Relaxed structures: I4/mmm TaNi2(001) on Fm-3m Cu(111)

5 cells of TaNi2(001) on 9 of Cu(111), with [1-10] along [1-21]; the film is strained by +2.5% and −1.4% in the plane and −0.1% along its normal. The learned potential PET-MAD placed the film on the substrate, for up to three pairs of terminations. DFT then relaxed up to 6 Å on each side of the interface, with the rest of the substrate held and the rest of the film rigid, and the same atoms of each slab alone.

The interface (54 Cu, 30 Ni and 15 Ta atoms), relaxed in r2SCAN+rVV10:
99
Lattice="0 4.3716 0 -11.3577 -2.1858 0 0 0 35.84" pbc="T T F"
Cu -10.095 -1.462 6.77
Cu -8.833 0.724 6.77
Cu -6.309 0.724 6.77
Cu -3.785 0.724 6.77
Cu -1.261 0.724 6.77
Cu -7.571 2.909 6.77
Cu -5.047 2.909 6.77
Cu -2.523 2.909 6.77
Cu 0.001 2.909 6.77
Cu -8.834 -0.734 8.797
Cu -6.31 -0.734 8.797
Cu -10.096 1.452 8.797
Cu -7.572 1.452 8.797
Cu -5.048 1.452 8.797
Cu -2.524 1.452 8.797
Cu 0 1.452 8.797
Cu -3.786 3.638 8.797
Cu -1.262 3.638 8.797
Cu -11.353 -2.184 10.83
Cu -10.091 0.002 10.83
Cu -7.567 0.002 10.83
Cu -5.043 0.002 10.83
Cu -2.519 0.002 10.83
Cu -8.829 2.188 10.83
Cu -6.305 2.188 10.83
Cu -3.781 2.188 10.83
Cu -1.257 2.188 10.83
Cu -10.093 -1.453 12.879
Cu -7.574 -1.452 12.88
Cu -8.834 0.731 12.892
Cu -6.309 0.743 12.865
Cu -3.78 0.729 12.889
Cu -1.26 0.738 12.87
Cu -5.049 2.924 12.869
Cu -2.529 2.914 12.89
Cu -0.001 2.929 12.865
Cu -11.344 -0.706 14.891
Cu -8.825 -0.746 14.936
Cu -6.303 -0.705 14.89
Cu -2.495 1.439 14.94
Cu -10.102 1.453 14.931
Cu -7.549 1.455 14.927
Cu -5.033 1.466 14.906
Cu -3.797 3.622 14.942
Cu -1.258 3.655 14.903
Cu -0.048 0.126 16.945
Cu -6.256 2.312 16.943
Cu -2.584 -0.112 16.993
Cu -10.071 -0.024 16.991
Cu -7.584 -0.024 16.99
Cu -5.102 0.093 16.973
Cu -8.825 2.076 16.976
Cu -3.713 2.074 16.995
Cu -1.198 2.281 16.972
Ni -8.834 -1.017 18.892
Ni -11.099 1.084 18.874
Ni -6.551 1.083 18.875
Ni -1.998 1.133 18.872
Ni -4.306 3.319 18.871
Ta -2.017 3.312 20.048
Ta -11.099 -1.078 20.062
Ta -6.561 -1.079 20.06
Ta -8.828 1.142 20.063
Ta -4.283 1.125 20.05
Ni -8.827 -1.052 21.384
Ni -11.106 1.111 21.375
Ni -6.558 1.111 21.376
Ni -2.018 1.124 21.372
Ni -4.282 3.308 21.371
Ni -11.101 -1.069 22.642
Ni -6.552 -1.07 22.642
Ni -8.833 1.127 22.642
Ni -4.288 1.12 22.639
Ni -2.015 3.308 22.639
Ta -8.829 -1.065 23.954
Ta -11.101 1.121 23.954
Ta -6.558 1.121 23.954
Ta -2.014 1.121 23.954
Ta -4.286 3.306 23.954
Ni -11.102 -1.065 25.256
Ni -6.559 -1.065 25.256
Ni -8.831 1.121 25.256
Ni -4.287 1.121 25.256
Ni -2.016 3.307 25.256
Ni -8.831 -1.065 26.52
Ni -11.103 1.12 26.52
Ni -6.56 1.12 26.52
Ni -2.017 1.12 26.52
Ni -4.288 3.306 26.52
Ta -11.108 -1.069 27.867
Ta -6.565 -1.069 27.867
Ta -8.836 1.117 27.867
Ta -4.293 1.117 27.867
Ta -2.022 3.303 27.867
Ni -8.837 -1.069 29.083
Ni -11.109 1.117 29.083
Ni -6.566 1.117 29.083
Ni -2.023 1.117 29.083
Ni -4.294 3.303 29.083

The strained slab of I4/mmm TaNi2(001) alone (30 Ni and 15 Ta atoms), relaxed in r2SCAN+rVV10:
45
Lattice="0 4.3716 0 -11.3577 -2.1858 0 0 0 24" pbc="T T F"
Ni -8.826 -1.069 6.871
Ni -11.102 1.121 6.872
Ni -6.554 1.121 6.872
Ni -2.009 1.119 6.872
Ni -4.287 3.304 6.871
Ta -11.101 -1.065 8.11
Ta -6.554 -1.065 8.111
Ta -8.825 1.117 8.103
Ta -4.287 1.119 8.105
Ta -2.008 3.305 8.107
Ni -8.837 -1.074 9.429
Ni -11.071 1.125 9.423
Ni -6.566 1.125 9.422
Ni -2.046 1.117 9.426
Ni -4.255 3.303 9.428
Ni -11.121 -1.061 10.689
Ni -6.546 -1.061 10.688
Ni -8.818 1.113 10.695
Ni -4.308 1.117 10.694
Ni -1.983 3.303 10.691
Ta -8.827 -1.067 12.003
Ta -11.098 1.119 12.003
Ta -6.555 1.119 12.003
Ta -2.012 1.119 12.003
Ta -4.284 3.305 12.003
Ni -11.1 -1.066 13.305
Ni -6.556 -1.066 13.305
Ni -8.828 1.12 13.305
Ni -4.285 1.12 13.305
Ni -2.014 3.306 13.305
Ni -8.829 -1.067 14.569
Ni -11.1 1.119 14.569
Ni -6.557 1.119 14.569
Ni -2.014 1.119 14.569
Ni -4.286 3.305 14.569
Ta -11.106 -1.07 15.916
Ta -6.563 -1.07 15.916
Ta -8.834 1.116 15.916
Ta -4.291 1.116 15.916
Ta -2.02 3.301 15.916
Ni -8.835 -1.07 17.132
Ni -11.107 1.116 17.132
Ni -6.563 1.116 17.132
Ni -2.02 1.116 17.132
Ni -4.292 3.302 17.132
